Relaxed structures: Fm-3m Co2FeAl(111) on Pna21 BeSiN2(010)

5 cells of Co2FeAl(111) on 3 of BeSiN2(010), with [1-21] along [101]; the film is strained by +4.2% and −3.1% in the plane and −0.6% along its normal. The learned potential PET-MAD placed the film on the substrate, for up to three pairs of terminations. DFT then relaxed up to 6 Å on each side of the interface, with the rest of the substrate held and the rest of the film rigid, and the same atoms of each slab alone.

The interface (20 Al, 36 Be, 40 Co, 20 Fe, 72 N and 36 Si atoms), relaxed in r2SCAN+rVV10:
224
Lattice="4.6722 4.9695 0 -9.3444 4.9695 0 0 0 43.2" pbc="T T F"
N -1.684 2.101 6.829
N -6.356 7.07 6.829
N -1.684 7.07 6.829
N -8.725 5.425 6.893
N -4.053 5.425 6.893
N 0.619 5.425 6.893
Be -0.122 1.942 7.037
Be -4.794 6.911 7.037
Be -0.122 6.911 7.037
Si -7.089 5.641 7.082
Si -2.417 5.641 7.082
Si 2.255 5.641 7.082
Be -2.321 2.931 8.182
Be 2.351 2.931 8.182
Si -4.662 4.538 8.236
Si 0.01 4.538 8.236
N -6.409 4.565 8.225
N -1.736 4.565 8.225
N 2.936 4.565 8.225
Be -2.321 7.9 8.182
Si -4.662 9.508 8.236
N -4.101 2.904 8.274
N 0.571 2.904 8.274
N -4.101 7.874 8.274
N -1.741 2.089 9.721
Si 0.004 2.058 9.708
N -8.784 5.381 9.683
Be -7.01 5.383 9.742
N -4.112 5.381 9.683
Be -2.338 5.383 9.742
N 0.56 5.381 9.683
Be 2.334 5.383 9.742
Si -4.669 7.027 9.708
Si 0.004 7.027 9.708
N -6.414 7.059 9.721
N -1.741 7.059 9.721
N -4.079 2.878 11.115
Si -2.333 2.907 11.129
N 0.593 2.878 11.115
Si 2.339 2.907 11.129
N -6.444 4.547 11.147
N -1.772 4.547 11.147
N 2.9 4.547 11.147
Be -4.671 4.559 11.13
Be 0.001 4.559 11.13
N -4.079 7.847 11.115
Si -2.333 7.876 11.129
Be -4.671 9.529 11.13
N -1.772 2.062 12.545
N -6.444 7.032 12.545
N -1.772 7.032 12.545
Be 0.002 2.075 12.562
N -8.754 5.363 12.58
Si -7.005 5.391 12.563
N -4.082 5.363 12.58
Si -2.333 5.391 12.563
N 0.59 5.363 12.58
Si 2.339 5.391 12.563
Be -4.671 7.044 12.562
Be 0.001 7.044 12.562
N -4.108 2.907 14.016
Be -2.335 2.895 14
N 0.564 2.907 14.016
Be 2.338 2.895 14
Si -4.669 4.548 13.998
Si 0.003 4.548 13.998
N -6.418 4.576 13.981
N -1.746 4.576 13.981
N 2.926 4.576 13.981
N -4.108 7.876 14.016
Be -2.335 7.864 14
Si -4.669 9.517 13.998
N -1.746 2.091 15.45
Si 0.003 2.063 15.433
N -8.78 5.392 15.415
Be -7.007 5.38 15.431
N -4.108 5.392 15.415
Be -2.335 5.38 15.431
N 0.564 5.392 15.415
Be 2.338 5.38 15.431
Si -4.669 7.032 15.433
Si 0.003 7.032 15.433
N -6.418 7.06 15.45
N -1.746 7.06 15.45
N -4.082 2.878 16.851
Si -2.333 2.907 16.868
N 0.59 2.879 16.851
Si 2.339 2.907 16.868
N -6.444 4.547 16.886
N -1.772 4.547 16.886
N 2.9 4.547 16.886
Be -4.671 4.559 16.869
Be 0.001 4.559 16.869
N -4.082 7.848 16.851
Si -2.333 7.876 16.868
Be -4.671 9.529 16.869
N -1.774 2.067 18.29
Be -0.003 2.083 18.284
N -8.752 5.369 18.29
Si -7.001 5.393 18.296
N -4.079 5.356 18.317
Si -2.33 5.392 18.304
N 0.591 5.378 18.319
Si 2.34 5.395 18.306
N -6.444 7.034 18.288
Be -4.672 7.035 18.29
N -1.772 7.035 18.295
Be -0.003 7.044 18.312
N 0.566 2.923 19.709
Si -4.676 4.542 19.733
N -6.42 4.573 19.706
N -1.742 4.576 19.717
Si 0.005 4.561 19.733
N 2.933 4.575 19.724
N -4.117 7.862 19.726
Si -4.664 9.509 19.687
N -4.124 2.9 19.797
Be -2.343 2.9 19.76
Be 2.331 2.905 19.75
Be -2.341 7.863 19.764
Si 0.009 2.077 21.11
N -8.747 5.427 21.085
Si -4.711 7.027 21.148
N -1.724 2.069 21.192
Be -6.989 5.391 21.179
N -4.102 5.399 21.155
Be -2.341 5.374 21.19
N 0.58 5.398 21.174
Be 2.359 5.391 21.227
Si -0.018 7.021 21.225
N -6.443 7.063 21.223
N -1.763 7.021 21.268
Be -4.761 9.502 22.256
N 0.618 2.981 22.445
Be -4.698 4.448 22.441
N -4.136 7.991 22.443
N -6.347 4.476 22.459
N -1.761 4.522 22.543
Be -0.104 4.522 22.498
N -4.009 2.854 22.631
Si -2.243 2.885 22.667
Si 2.35 2.933 22.698
N 3.011 4.58 22.675
Si -2.42 7.895 22.68
Fe -2.273 5.446 24.18
Fe 1.005 6.531 24.241
Fe -5.098 8.249 24.248
Fe 0.284 2.565 24.292
Fe -6.297 4.692 24.307
Co -1.41 0.821 24.414
Co -4.054 3.858 24.851
Co -6.853 6.866 24.936
Co -2.972 7.763 24.985
Co -0.261 4.776 25.096
Al -1.875 3.073 25.709
Al -8.466 5.141 25.693
Al -4.603 6.11 25.715
Al 1.932 4.125 25.776
Al -0.901 7.119 25.819
Co 0.33 2.434 26.601
Co -6.207 4.459 26.614
Co -2.45 5.401 26.585
Co 1.282 6.389 26.568
Co -5.242 8.383 26.584
Fe -1.212 0.752 27.404
Fe -4.008 3.75 27.4
Fe -6.82 6.722 27.429
Fe -3.065 7.714 27.436
Fe -0.28 4.723 27.463
Co -1.832 3.045 28.194
Co 1.925 4.053 28.215
Co -8.373 5.054 28.193
Co -4.628 6.044 28.203
Co -0.885 7.036 28.232
Al 0.361 2.37 29.05
Al -2.444 5.346 29.046
Al 1.299 6.344 29.047
Al -5.237 8.331 29.045
Al -6.178 4.359 29.055
Co -1.186 0.68 29.862
Co -3.989 3.662 29.862
Co -0.252 4.656 29.862
Co -6.793 6.644 29.862
Co -3.055 7.637 29.862
Fe -1.809 2.999 30.672
Fe 1.929 3.993 30.672
Fe -8.35 4.987 30.672
Fe -4.612 5.981 30.672
Fe -0.875 6.975 30.672
Co 0.371 2.337 31.481
Co -6.17 4.324 31.481
Co -2.432 5.318 31.481
Co 1.306 6.312 31.481
Co -5.235 8.3 31.481
Al -1.186 0.68 32.291
Al -3.989 3.662 32.291
Al -0.252 4.656 32.291
Al -6.793 6.644 32.291
Al -3.055 7.637 32.291
Co -1.809 2.999 33.1
Co 1.929 3.993 33.1
Co -8.35 4.987 33.1
Co -4.612 5.981 33.1
Co -0.875 6.975 33.1
Fe 0.371 2.337 33.91
Fe -6.17 4.324 33.91
Fe -2.432 5.318 33.91
Fe 1.306 6.312 33.91
Fe -5.235 8.3 33.91
Co -1.186 0.68 34.719
Co -3.989 3.662 34.719
Co -0.252 4.656 34.719
Co -6.793 6.644 34.719
Co -3.055 7.637 34.719
Al -1.809 2.999 35.529
Al 1.929 3.993 35.529
Al -8.35 4.987 35.529
Al -4.612 5.981 35.529
Al -0.875 6.975 35.529
Co 0.371 2.337 36.338
Co -6.17 4.324 36.338
Co -2.432 5.318 36.338
Co 1.306 6.312 36.338
Co -5.235 8.3 36.338

The strained slab of Fm-3m Co2FeAl(111) alone (20 Al, 40 Co and 20 Fe atoms), relaxed in r2SCAN+rVV10:
80
Lattice="4.6722 4.9695 0 -9.3444 4.9695 0 0 0 25.6" pbc="T T F"
Fe -3.389 1.837 6.8
Fe 0.349 2.83 6.8
Fe -6.193 4.818 6.8
Fe -2.455 5.812 6.8
Fe -5.258 8.794 6.8
Co -1.201 1.146 7.501
Co -4.004 4.128 7.501
Co -0.266 5.122 7.501
Co -6.807 7.109 7.501
Co -3.07 8.103 7.501
Al -1.818 3.439 8.274
Al 1.92 4.433 8.274
Al -8.359 5.426 8.274
Al -4.621 6.42 8.274
Al -0.883 7.414 8.274
Co 0.368 2.755 9.107
Co -6.173 4.743 9.107
Co -2.435 5.737 9.107
Co 1.302 6.731 9.107
Co -5.239 8.719 9.107
Fe -1.185 1.082 9.965
Fe -3.988 4.063 9.965
Fe -0.25 5.057 9.965
Fe -6.791 7.045 9.965
Fe -3.053 8.039 9.965
Co -1.802 3.38 10.743
Co 1.936 4.374 10.743
Co -8.343 5.368 10.743
Co -4.605 6.362 10.743
Co -0.867 7.355 10.743
Al 0.384 2.697 11.575
Al -6.157 4.685 11.575
Al -2.419 5.679 11.575
Al 1.319 6.673 11.575
Al -5.222 8.661 11.575
Co -1.167 1.016 12.395
Co -3.97 3.998 12.395
Co -0.233 4.992 12.395
Co -6.774 6.979 12.395
Co -3.036 7.973 12.395
Fe -1.79 3.335 13.205
Fe 1.948 4.329 13.205
Fe -8.331 5.323 13.205
Fe -4.593 6.317 13.205
Fe -0.856 7.311 13.205
Co 0.39 2.673 14.014
Co -6.151 4.66 14.014
Co -2.413 5.654 14.014
Co 1.325 6.648 14.014
Co -5.216 8.636 14.014
Al -1.167 1.016 14.824
Al -3.97 3.998 14.824
Al -0.233 4.992 14.824
Al -6.774 6.979 14.824
Al -3.036 7.973 14.824
Co -1.79 3.335 15.633
Co 1.948 4.329 15.633
Co -8.331 5.323 15.633
Co -4.593 6.317 15.633
Co -0.856 7.311 15.633
Fe 0.39 2.673 16.443
Fe -6.151 4.66 16.443
Fe -2.413 5.654 16.443
Fe 1.325 6.648 16.443
Fe -5.216 8.636 16.443
Co -1.167 1.016 17.252
Co -3.97 3.998 17.252
Co -0.233 4.992 17.252
Co -6.774 6.979 17.252
Co -3.036 7.973 17.252
Al -1.79 3.335 18.062
Al 1.948 4.329 18.062
Al -8.331 5.323 18.062
Al -4.593 6.317 18.062
Al -0.856 7.311 18.062
Co 0.39 2.673 18.871
Co -6.151 4.66 18.871
Co -2.413 5.654 18.871
Co 1.325 6.648 18.871
Co -5.216 8.636 18.871

The interface (20 Al, 36 Be, 40 Co, 20 Fe, 72 N and 36 Si atoms), relaxed in r2SCAN+rVV10:
224
Lattice="4.6722 4.9695 0 -9.3444 4.9695 0 0 0 43.2" pbc="T T F"
N -4.087 2.895 6.84
N 0.585 2.895 6.84
N -4.087 7.865 6.84
N -6.373 4.52 6.906
N -1.701 4.52 6.906
N 2.971 4.52 6.906
Si -2.487 3.055 7.069
Si 2.186 3.055 7.069
Be -4.768 4.339 7.062
Be -0.096 4.339 7.062
Si -2.487 8.024 7.069
Be -4.768 9.309 7.062
N -1.753 2.042 8.229
Be 0.004 2.042 8.18
N -6.425 7.012 8.229
Be -4.668 7.011 8.18
N -1.753 7.012 8.229
Be 0.004 7.011 8.18
N -8.75 5.344 8.28
N -4.078 5.344 8.28
N 0.595 5.344 8.28
Si -7.004 5.393 8.252
Si -2.332 5.393 8.252
Si 2.341 5.393 8.252
N -4.103 2.905 9.732
N 0.569 2.905 9.732
Si -4.669 4.543 9.723
Si 0.003 4.543 9.723
N -6.42 4.585 9.697
N -1.748 4.585 9.697
N 2.925 4.585 9.697
N -4.103 7.874 9.732
Si -4.669 9.512 9.723
Be -2.342 2.905 9.753
Be 2.33 2.906 9.753
Be -2.342 7.875 9.753
Si 0.003 2.063 11.139
N -8.78 5.394 11.125
Be -7.007 5.38 11.138
N -4.108 5.394 11.125
Be -2.335 5.38 11.138
N 0.564 5.394 11.125
Be 2.338 5.38 11.138
Si -4.669 7.032 11.139
Si 0.003 7.032 11.139
N -1.746 2.091 11.156
N -6.418 7.06 11.156
N -1.746 7.06 11.156
N -4.082 2.878 12.557
Si -2.333 2.907 12.574
N 0.59 2.879 12.557
Si 2.339 2.907 12.574
N -6.444 4.547 12.592
N -1.772 4.547 12.592
N 2.9 4.547 12.592
Be -4.671 4.559 12.575
Be 0.001 4.559 12.575
N -4.082 7.848 12.557
Si -2.333 7.876 12.574
Be -4.671 9.529 12.575
N -1.772 2.062 13.99
Be 0.002 2.075 14.007
N -8.754 5.363 14.025
Si -7.005 5.391 14.008
N -4.082 5.363 14.025
Si -2.333 5.391 14.008
N 0.59 5.363 14.025
Si 2.339 5.391 14.008
N -6.444 7.032 13.99
Be -4.671 7.044 14.007
N -1.772 7.032 13.99
Be 0.001 7.044 14.007
Be -2.335 2.895 15.445
Be 2.338 2.895 15.445
Si -4.669 4.548 15.444
Si 0.003 4.548 15.444
N -6.418 4.576 15.426
N -1.746 4.576 15.426
N 2.926 4.576 15.426
Be -2.335 7.864 15.445
Si -4.669 9.517 15.444
N -4.108 2.907 15.461
N 0.564 2.907 15.461
N -4.108 7.876 15.461
N -1.746 2.091 16.895
Si 0.003 2.063 16.878
N -8.78 5.392 16.86
Be -7.007 5.38 16.877
N -4.108 5.392 16.86
Be -2.335 5.38 16.877
N 0.564 5.392 16.86
Be 2.338 5.38 16.877
Si -4.669 7.032 16.878
Si 0.003 7.032 16.878
N -6.418 7.06 16.895
N -1.746 7.06 16.895
N -4.083 2.88 18.301
Si -2.334 2.907 18.312
N 0.59 2.881 18.301
Si 2.34 2.908 18.319
N -6.438 4.547 18.313
N -1.766 4.546 18.318
N 2.904 4.547 18.326
Be -4.664 4.557 18.311
Be 0.004 4.56 18.312
N -4.085 7.849 18.301
Si -2.335 7.877 18.308
Be -4.672 9.528 18.301
N -1.767 2.063 19.723
N -8.752 5.371 19.731
Si -7.003 5.393 19.713
Si -2.33 5.393 19.726
Si 2.337 5.395 19.734
N -6.442 7.033 19.741
N -1.774 7.035 19.719
Be 0.001 2.078 19.76
N -4.081 5.358 19.755
N 0.59 5.368 19.757
Be -4.672 7.033 19.764
Be -0.003 7.045 19.767
N -6.428 4.56 21.142
N -1.734 4.56 21.143
Si -4.675 9.527 21.14
N -4.098 2.925 21.241
Be -2.335 2.915 21.198
N 0.591 2.926 21.241
Si -4.678 4.555 21.188
Si 0.017 4.555 21.188
N 2.937 4.569 21.161
N -4.102 7.91 21.223
Be -2.332 7.856 21.206
Be 2.336 2.891 21.26
Be -7.087 5.529 22.322
Be -2.42 5.448 22.409
Be 2.347 5.541 22.444
N -8.741 5.44 22.497
N -4.091 5.459 22.525
N -1.701 6.928 22.499
N -1.718 2.106 22.559
N 0.688 5.394 22.555
Si 0.005 2.119 22.712
N -6.412 6.953 22.71
Si 0.028 7.045 22.702
Si -4.651 7.145 22.706
Fe 0.987 4.143 24.165
Fe -2.427 2.718 24.251
Fe -5.206 5.491 24.271
Fe -4.49 9.707 24.29
Fe -1.822 6.902 24.36
Co -7.522 6.705 24.582
Co -4.69 3.338 24.933
Co -3.951 7.463 24.996
Co -1.099 4.545 25.066
Co 2.748 5.494 25.095
Al -0.333 2.225 25.743
Al -6.958 4.193 25.735
Al -3.237 5.149 25.845
Al 0.52 6.166 25.846
Al -6.063 8.198 25.817
Co -2.584 2.875 26.635
Co 1.129 3.902 26.595
Co -9.127 4.889 26.614
Co -5.428 5.866 26.587
Co -1.7 6.872 26.675
Fe -7.591 6.567 27.412
Fe -4.787 3.555 27.46
Fe -1.059 4.566 27.473
Fe 2.694 5.572 27.48
Fe -3.873 7.551 27.475
Co -0.419 2.267 28.234
Co -6.978 4.256 28.223
Co -3.251 5.249 28.267
Co 0.498 6.248 28.273
Co -6.043 8.23 28.255
Al -2.614 2.958 29.085
Al 1.115 3.953 29.073
Al -9.157 4.95 29.08
Al -5.435 5.938 29.073
Al -1.692 6.937 29.101
Co -4.81 3.654 29.898
Co -1.072 4.647 29.898
Co 2.666 5.641 29.898
Co -7.613 6.635 29.898
Co -3.875 7.629 29.898
Fe -0.449 2.328 30.708
Fe -6.99 4.316 30.708
Fe -3.252 5.31 30.708
Fe 0.485 6.304 30.708
Fe -6.056 8.292 30.708
Co -2.629 2.991 31.517
Co 1.109 3.985 31.517
Co -9.17 4.979 31.517
Co -5.433 5.973 31.517
Co -1.695 6.967 31.517
Al -4.81 3.654 32.327
Al -1.072 4.647 32.327
Al 2.666 5.641 32.327
Al -7.613 6.635 32.327
Al -3.875 7.629 32.327
Co -0.449 2.328 33.136
Co -6.99 4.316 33.136
Co -3.252 5.31 33.136
Co 0.485 6.304 33.136
Co -6.056 8.292 33.136
Fe -2.629 2.991 33.946
Fe 1.109 3.985 33.946
Fe -9.17 4.979 33.946
Fe -5.433 5.973 33.946
Fe -1.695 6.967 33.946
Co -4.81 3.654 34.755
Co -1.072 4.647 34.755
Co 2.666 5.641 34.755
Co -7.613 6.635 34.755
Co -3.875 7.629 34.755
Al -0.449 2.328 35.565
Al -6.99 4.316 35.565
Al -3.252 5.31 35.565
Al 0.485 6.304 35.565
Al -6.056 8.292 35.565
Co -2.629 2.991 36.374
Co 1.109 3.985 36.374
Co -9.17 4.979 36.374
Co -5.433 5.973 36.374
Co -1.695 6.967 36.374

The interface (20 Al, 36 Be, 40 Co, 20 Fe, 72 N and 36 Si atoms), relaxed in r2SCAN+rVV10:
224
Lattice="4.6722 4.9695 0 -9.3444 4.9695 0 0 0 43.2" pbc="T T F"
N -4.087 2.895 6.948
N 0.585 2.895 6.948
N -4.087 7.865 6.948
N -6.373 4.52 7.014
N -1.701 4.52 7.014
N 2.971 4.52 7.014
Si -2.487 3.055 7.176
Si 2.186 3.055 7.176
Be -4.768 4.339 7.17
Be -0.096 4.339 7.17
Si -2.487 8.024 7.176
Be -4.768 9.309 7.17
N -1.753 2.042 8.336
Be 0.004 2.042 8.287
N -6.425 7.012 8.336
Be -4.668 7.011 8.287
N -1.753 7.012 8.336
Be 0.004 7.011 8.287
N -8.75 5.344 8.388
N -4.078 5.344 8.388
N 0.595 5.344 8.388
Si -7.004 5.393 8.36
Si -2.332 5.393 8.36
Si 2.341 5.393 8.36
N -4.103 2.905 9.84
N 0.569 2.905 9.84
Si -4.669 4.543 9.83
Si 0.003 4.543 9.83
N -6.42 4.585 9.805
N -1.748 4.585 9.805
N 2.925 4.585 9.805
N -4.103 7.874 9.84
Si -4.669 9.512 9.83
Be -2.342 2.905 9.861
Be 2.33 2.906 9.861
Be -2.342 7.875 9.861
Si 0.003 2.063 11.247
N -8.78 5.394 11.233
Be -7.007 5.38 11.246
N -4.108 5.394 11.233
Be -2.335 5.38 11.246
N 0.564 5.394 11.233
Be 2.338 5.38 11.246
Si -4.669 7.032 11.247
Si 0.003 7.032 11.247
N -1.746 2.091 11.264
N -6.418 7.06 11.264
N -1.746 7.06 11.264
N -4.082 2.878 12.665
Si -2.333 2.907 12.682
N 0.59 2.879 12.665
Si 2.339 2.907 12.682
N -6.444 4.547 12.7
N -1.772 4.547 12.7
N 2.9 4.547 12.7
Be -4.671 4.559 12.683
Be 0.001 4.559 12.683
N -4.082 7.848 12.665
Si -2.333 7.876 12.682
Be -4.671 9.529 12.683
N -1.772 2.062 14.098
Be 0.002 2.075 14.115
N -8.754 5.363 14.133
Si -7.005 5.391 14.116
N -4.082 5.363 14.133
Si -2.333 5.391 14.116
N 0.59 5.363 14.133
Si 2.339 5.391 14.116
N -6.444 7.032 14.098
Be -4.671 7.044 14.115
N -1.772 7.032 14.098
Be 0.001 7.044 14.115
N -6.418 4.576 15.534
N -1.746 4.576 15.534
N 2.926 4.576 15.534
N -4.108 2.907 15.569
Be -2.335 2.895 15.553
N 0.564 2.907 15.569
Be 2.338 2.895 15.553
Si -4.669 4.548 15.551
Si 0.003 4.548 15.551
N -4.108 7.876 15.569
Be -2.335 7.864 15.553
Si -4.669 9.517 15.551
N -1.746 2.091 17.003
Si 0.003 2.063 16.985
N -8.78 5.392 16.968
Be -7.007 5.38 16.984
N -4.108 5.392 16.968
Be -2.335 5.38 16.984
N 0.564 5.392 16.968
Be 2.338 5.38 16.984
Si -4.669 7.032 16.985
Si 0.003 7.032 16.985
N -6.418 7.06 17.003
N -1.746 7.06 17.003
N -4.086 2.875 18.412
Si -2.337 2.912 18.413
N 0.588 2.882 18.409
Si 2.336 2.905 18.418
N -6.444 4.544 18.43
N 2.899 4.547 18.426
Be -4.669 4.554 18.41
N -1.764 4.551 18.433
Be 0.001 4.559 18.431
N -4.081 7.848 18.404
Si -2.33 7.873 18.429
Be -4.671 9.528 18.414
N -1.773 2.07 19.815
Si -7.01 5.389 19.838
N -4.078 5.352 19.835
Si -2.326 5.396 19.846
Si 2.335 5.398 19.831
N -6.445 7.025 19.824
Be -4.671 7.028 19.848
Be -0.012 2.083 19.864
N -8.76 5.371 19.863
N 0.588 5.366 19.902
N -1.764 7.036 19.855
Be 0.004 7.035 19.895
N 2.925 4.545 21.239
Be -2.325 2.921 21.298
N 0.576 2.931 21.342
Be 2.318 2.898 21.288
N -6.414 4.554 21.26
Si -4.669 4.551 21.258
N -1.744 4.602 21.289
N -4.101 7.865 21.288
Si -4.673 9.485 21.262
N -4.075 2.935 21.371
Si 0 4.565 21.35
Be -2.325 7.855 21.362
N -1.662 1.973 22.52
Be -7.049 5.481 22.542
Be 2.286 5.484 22.466
N -4.088 5.484 22.578
Be -2.433 5.527 22.57
N -8.708 5.309 22.666
N 0.627 5.442 22.743
N -6.473 7.018 22.658
Si -4.738 7.085 22.747
Si 0.038 2.01 22.752
N -1.674 7.051 22.86
Si 0.085 7.16 22.902
Co 1.893 2.761 24.178
Co -4.008 8.873 24.177
Co -1.963 2.038 24.327
Co -4.644 4.695 24.253
Co -1.06 5.631 24.311
Fe -1.732 7.996 24.797
Fe 1.161 5.072 24.936
Fe 0.23 1.184 25.069
Fe -5.312 7.053 25.124
Fe -2.564 4.146 25.165
Co -4.162 2.419 25.554
Co 3.322 4.424 25.737
Co -6.887 5.342 25.679
Co -0.356 3.417 25.756
Co -3.183 6.389 25.811
Al 1.815 2.687 26.617
Al -4.753 4.676 26.646
Al -3.801 8.686 26.597
Al -1.962 1.721 26.675
Al -0.98 5.703 26.663
Co 0.25 1.007 27.435
Co 1.189 4.983 27.403
Co -1.624 7.972 27.385
Co -2.556 4.001 27.481
Co -5.355 6.979 27.454
Fe -4.12 2.323 28.24
Fe 3.367 4.309 28.246
Fe -6.91 5.301 28.229
Fe -0.36 3.314 28.251
Fe -3.169 6.307 28.257
Co -3.79 8.596 29.044
Co -1.928 1.634 29.064
Co 1.815 2.627 29.053
Co -4.728 4.614 29.058
Co -0.983 5.61 29.067
Al 0.266 0.933 29.886
Al -2.537 3.915 29.886
Al 1.201 4.909 29.886
Al -5.34 6.897 29.886
Al -1.603 7.891 29.886
Co -4.094 2.259 30.695
Co -0.357 3.252 30.695
Co 3.381 4.246 30.695
Co -6.898 5.24 30.695
Co -3.16 6.234 30.695
Fe -1.914 1.596 31.505
Fe 1.824 2.59 31.505
Fe -4.717 4.578 31.505
Fe -0.98 5.572 31.505
Fe -3.783 8.553 31.505
Co 0.266 0.933 32.314
Co -2.537 3.915 32.314
Co 1.201 4.909 32.314
Co -5.34 6.897 32.314
Co -1.603 7.891 32.314
Al -4.094 2.259 33.124
Al -0.357 3.252 33.124
Al 3.381 4.246 33.124
Al -6.898 5.24 33.124
Al -3.16 6.234 33.124
Co -1.914 1.596 33.933
Co 1.824 2.59 33.933
Co -4.717 4.578 33.933
Co -0.98 5.572 33.933
Co -3.783 8.553 33.933
Fe 0.266 0.933 34.743
Fe -2.537 3.915 34.743
Fe 1.201 4.909 34.743
Fe -5.34 6.897 34.743
Fe -1.603 7.891 34.743
Co -4.094 2.259 35.552
Co -0.357 3.252 35.552
Co 3.381 4.246 35.552
Co -6.898 5.24 35.552
Co -3.16 6.234 35.552
Al -1.914 1.596 36.362
Al 1.824 2.59 36.362
Al -4.717 4.578 36.362
Al -0.98 5.572 36.362
Al -3.783 8.553 36.362

The strained slab of Fm-3m Co2FeAl(111) alone (20 Al, 40 Co and 20 Fe atoms), relaxed in r2SCAN+rVV10:
80
Lattice="4.6722 4.9695 0 -9.3444 4.9695 0 0 0 25.6" pbc="T T F"
Co -2.097 1.857 6.759
Co 1.64 2.851 6.759
Co -4.901 4.838 6.759
Co -1.163 5.832 6.759
Co -3.966 8.814 6.759
Fe 0.091 1.163 7.579
Fe -2.712 4.145 7.579
Fe 1.026 5.139 7.579
Fe -5.515 7.127 7.579
Fe -1.777 8.121 7.579
Co -4.263 2.463 8.214
Co -0.525 3.457 8.214
Co 3.213 4.451 8.214
Co -7.066 5.445 8.214
Co -3.328 6.439 8.214
Al -2.078 1.78 9.137
Al 1.659 2.774 9.137
Al -4.882 4.761 9.137
Al -1.144 5.755 9.137
Al -3.947 8.737 9.137
Co 0.111 1.083 9.939
Co -2.692 4.064 9.939
Co 1.046 5.058 9.939
Co -5.495 7.046 9.939
Co -1.758 8.04 9.939
Fe -4.244 2.391 10.754
Fe -0.507 3.385 10.754
Fe 3.231 4.379 10.754
Fe -7.048 5.372 10.754
Fe -3.31 6.366 10.754
Co -2.059 1.711 11.56
Co 1.679 2.705 11.56
Co -4.862 4.693 11.56
Co -1.125 5.687 11.56
Co -3.928 8.668 11.56
Al 0.131 1.012 12.395
Al -2.672 3.993 12.395
Al 1.066 4.987 12.395
Al -5.476 6.975 12.395
Al -1.738 7.969 12.395
Co -4.23 2.337 13.205
Co -0.492 3.331 13.205
Co 3.246 4.324 13.205
Co -7.033 5.318 13.205
Co -3.295 6.312 13.205
Fe -2.049 1.674 14.014
Fe 1.688 2.668 14.014
Fe -4.853 4.656 14.014
Fe -1.115 5.65 14.014
Fe -3.918 8.631 14.014
Co 0.131 1.012 14.824
Co -2.672 3.993 14.824
Co 1.066 4.987 14.824
Co -5.476 6.975 14.824
Co -1.738 7.969 14.824
Al -4.23 2.337 15.633
Al -0.492 3.331 15.633
Al 3.246 4.324 15.633
Al -7.033 5.318 15.633
Al -3.295 6.312 15.633
Co -2.049 1.674 16.443
Co 1.688 2.668 16.443
Co -4.853 4.656 16.443
Co -1.115 5.65 16.443
Co -3.918 8.631 16.443
Fe 0.131 1.012 17.252
Fe -2.672 3.993 17.252
Fe 1.066 4.987 17.252
Fe -5.476 6.975 17.252
Fe -1.738 7.969 17.252
Co -4.23 2.337 18.062
Co -0.492 3.331 18.062
Co 3.246 4.324 18.062
Co -7.033 5.318 18.062
Co -3.295 6.312 18.062
Al -2.049 1.674 18.871
Al 1.688 2.668 18.871
Al -4.853 4.656 18.871
Al -1.115 5.65 18.871
Al -3.918 8.631 18.871
